Relaxed structures: NaSrTa2O6

One point defect at a time was put into NaSrTa2O6: O vacancy (site 1 of 3); O vacancy (site 2 of 3); O interstitial. The perfect cell has 30 atoms. Its lattice was held, and the atoms relaxed.

NaSrTa2O6 (Cmmm), relaxed in r2SCAN:
{"group": "Cmmm", "cell": {"a": 7.926, "b": 7.941, "c": 4.007}, "sites": [["Na", "2a", 0, 0, 0], ["O", "4e", 0.25, 0.25, 0], ["O", "4h", 0.2254, 0, 0.5], ["O", "4j", 0, 0.283, 0.5], ["Sr", "2b", 0, 0.5, 0], ["Ta", "4f", 0.25, 0.25, 0.5]]}

NaSrTa2O6 (Cmmm), relaxed in PBEsol:
{"group": "Cmmm", "cell": {"a": 7.911, "b": 7.922, "c": 3.999}, "sites": [["Na", "2a", 0, 0, 0], ["O", "4e", 0.25, 0.25, 0], ["O", "4h", 0.2243, 0, 0.5], ["O", "4j", 0, 0.2844, 0.5], ["Sr", "2b", 0, 0.5, 0], ["Ta", "4f", 0.25, 0.25, 0.5]]}

A neutral O vacancy (site 1 of 3) in NaSrTa2O6 (Cmmm), 30-atom cell, relaxed in r2SCAN:
29
Lattice="3.963 -3.9706 4.007 3.963 3.9706 4.007 -7.926 0 4.007" pbc="T T T"
O -1.809 0 2.015
O 1.819 0.009 1.967
O -1.968 -2.001 4.026
O 1.931 -1.996 4.005
Sr -3.93 -0.037 4.015
Na 0 0 4.007
Sr 3.93 0.037 3.999
O -1.931 1.996 4.009
O 1.968 2.001 3.988
Na 3.956 3.968 4.011
O 3.97 -1.746 5.949
Ta 1.981 -1.985 6.01
O -1.819 -0.009 6.047
O 1.809 0 5.999
O 3.963 1.745 6
O -3.972 1.758 5.957
Ta -1.976 1.988 6.014
Ta 1.981 1.985 6.01
Ta 5.939 1.983 6.007
O 0 2.226 6.021
O -0.007 -2.224 6.072
Ta -1.983 -1.99 6.058
O -3.954 -1.758 6.064
Na 0.007 0.003 8.009
Sr 3.963 0 8.014
O -1.981 1.985 8.014
Ta -1.98 -1.98 9.97
O -1.809 -0.008 9.967
O 1.809 0.008 10.068

A neutral O vacancy (site 1 of 3) in NaSrTa2O6 (Cmmm), 30-atom cell, relaxed in PBEsol:
29
Lattice="3.9557 -3.9609 3.9994 3.9557 3.9609 3.9994 -7.9114 0 3.9994" pbc="T T T"
O -1.802 -0.001 2.017
O 1.811 0.01 1.966
Na 3.964 -3.938 4.01
O -1.962 -2 4.02
O 1.931 -1.998 3.997
Sr -3.932 -0.035 4.003
Na 0 0 3.999
Sr 3.932 0.035 3.996
O -1.931 1.998 4.002
O 1.962 2 3.979
O 3.964 -1.737 5.938
O -3.965 1.746 5.945
Ta -1.981 -1.985 6.032
Ta 1.978 -1.98 5.999
O -1.811 -0.01 6.032
O 1.802 0.001 5.982
O 3.956 1.733 5.988
Ta -1.973 1.984 6.002
Ta 1.978 1.98 5.999
Ta 5.928 1.977 5.996
O 0 2.228 6.01
O -0.008 -2.224 6.06
O -3.946 -1.746 6.053
Na -0.008 -0.023 7.989
Sr 3.956 0 7.999
O -1.978 1.98 7.999
O -1.802 -0.009 9.945
Ta -1.975 -1.975 9.966
O 1.802 0.009 10.052

A neutral O vacancy (site 2 of 3) in NaSrTa2O6 (Cmmm), 30-atom cell, relaxed in r2SCAN:
29
Lattice="3.963 -3.9706 4.007 3.963 3.9706 4.007 -7.926 0 4.007" pbc="T T T"
O -1.858 0 1.847
Ta 1.977 -1.933 2.001
Ta 1.977 1.933 2.001
O -1.948 -1.85 4.007
O 1.956 -1.864 3.993
Sr -3.962 0 4.006
O -1.948 1.85 4.007
O 1.956 1.864 3.993
Na -0.012 0 4.077
O 0.001 -2.193 6.021
Ta -1.981 -1.982 6.008
Ta 1.984 -1.995 6.01
O 3.983 -1.82 6.002
O -3.968 -1.745 6.004
O -3.968 1.745 6.004
O 3.983 1.82 6.002
Ta -1.981 1.982 6.008
Ta 1.984 1.995 6.01
O 0.001 2.193 6.021
O 1.878 0 6.142
O -1.814 0 6.154
O -2.006 -2.095 8.029
Sr -3.945 0 8.009
Na -0.01 0 8.038
Sr 3.97 0 8.011
O -2.006 2.095 8.029
O 1.817 0 9.89
O -1.777 0 10.047
Na -0.018 0 11.934

A neutral O vacancy (site 2 of 3) in NaSrTa2O6 (Cmmm), 30-atom cell, relaxed in PBEsol:
29
Lattice="3.9557 -3.9609 3.9994 3.9557 3.9609 3.9994 -7.9114 0 3.9994" pbc="T T T"
O -1.84 0 1.847
Ta 1.972 -1.95 1.995
Ta 1.972 1.95 1.995
O 1.949 -1.863 3.985
O -1.947 -1.849 4
Sr -3.957 0 4.003
Na -0.005 0 4.045
O -1.947 1.849 4
O 1.949 1.863 3.985
O -0.001 -2.203 6.011
Ta -1.98 -1.976 5.996
Ta 1.977 -1.99 5.998
O 3.976 -1.793 5.99
O -3.96 -1.729 5.99
O -3.96 1.729 5.99
O 3.976 1.793 5.99
Ta -1.98 1.976 5.996
Ta 1.977 1.99 5.998
O -0.001 2.203 6.011
O -1.799 0 6.143
O 1.859 0 6.129
O -2.005 -2.087 8.017
Sr -3.966 0 7.973
Na 0.001 0 8.008
Sr 3.948 0 8.007
O -2.005 2.087 8.017
O 1.806 0 9.877
O -1.731 0 10.047
Na -0.006 0 11.934

A neutral O interstitial in NaSrTa2O6 (Cmmm), 30-atom cell, relaxed in r2SCAN:
31
Lattice="3.963 -3.9706 4.007 3.963 3.9706 4.007 -7.926 0 4.007" pbc="T T T"
O -2.189 -0.009 2.054
Na 0.054 -0.049 3.939
O 1.817 -1.94 4.047
Sr 3.902 -0.012 4.038
Sr -3.963 0.332 4.007
O 2.146 2.03 3.967
O -1.47 -1.925 4.057
Na 3.909 3.921 4.075
O 0.059 1.836 5.474
Ta -2.168 -2.009 5.92
O 5.821 0.027 5.932
O -3.932 2.087 5.866
Ta 1.912 -1.957 6.009
O 3.963 -2.037 6.01
O -5.737 -0.009 5.96
O -2.179 -0.009 6.027
O 3.963 2.052 6.01
O 2.105 0.027 6.089
Ta -1.795 1.961 6.101
O -0.031 -1.883 6.155
Ta 1.932 1.993 6.186
O -4.022 -2.134 6.547
O -1.945 -1.966 8.001
O 1.945 -1.966 8.027
Na 0 -0.349 8.014
Sr 4.024 -0.012 7.983
O 0 1.911 8.014
O -2.493 2.045 7.964
Ta -1.932 1.993 9.842
Ta -1.912 -1.957 10.019
O 2.179 -0.009 10.001

A neutral O interstitial in NaSrTa2O6 (Cmmm), 30-atom cell, relaxed in PBEsol:
31
Lattice="3.9557 -3.9609 3.9994 3.9557 3.9609 3.9994 -7.9114 0 3.9994" pbc="T T T"
O -2.192 -0.007 2.052
Na 0.049 -0.05 3.931
O -1.464 -1.941 4.047
O 1.811 -1.939 4.031
Sr 3.9 -0.014 4.03
Sr -3.956 0.344 3.999
O 2.145 2.022 3.968
Na 3.907 3.911 4.067
O 0.057 1.826 5.457
Ta -2.161 -2 5.905
O -5.719 -0.007 5.947
O 5.803 0.025 5.929
O -3.917 2.084 5.856
Ta 1.909 -1.953 5.998
O 3.956 -2.037 5.999
O -2.179 -0.01 6.008
O 3.956 2.054 5.999
O -0.039 -1.877 6.143
O 2.108 0.025 6.069
Ta -1.794 1.961 6.094
Ta 1.929 1.988 6.164
O -4.013 -2.135 6.541
O -1.941 -1.957 7.987
O 1.941 -1.957 8.011
Na 0 -0.33 7.999
Sr 4.011 -0.014 7.969
O 0 1.928 7.999
O -2.492 2.02 7.951
Ta -1.929 1.988 9.834
Ta -1.909 -1.953 10
O 2.179 -0.01 9.99
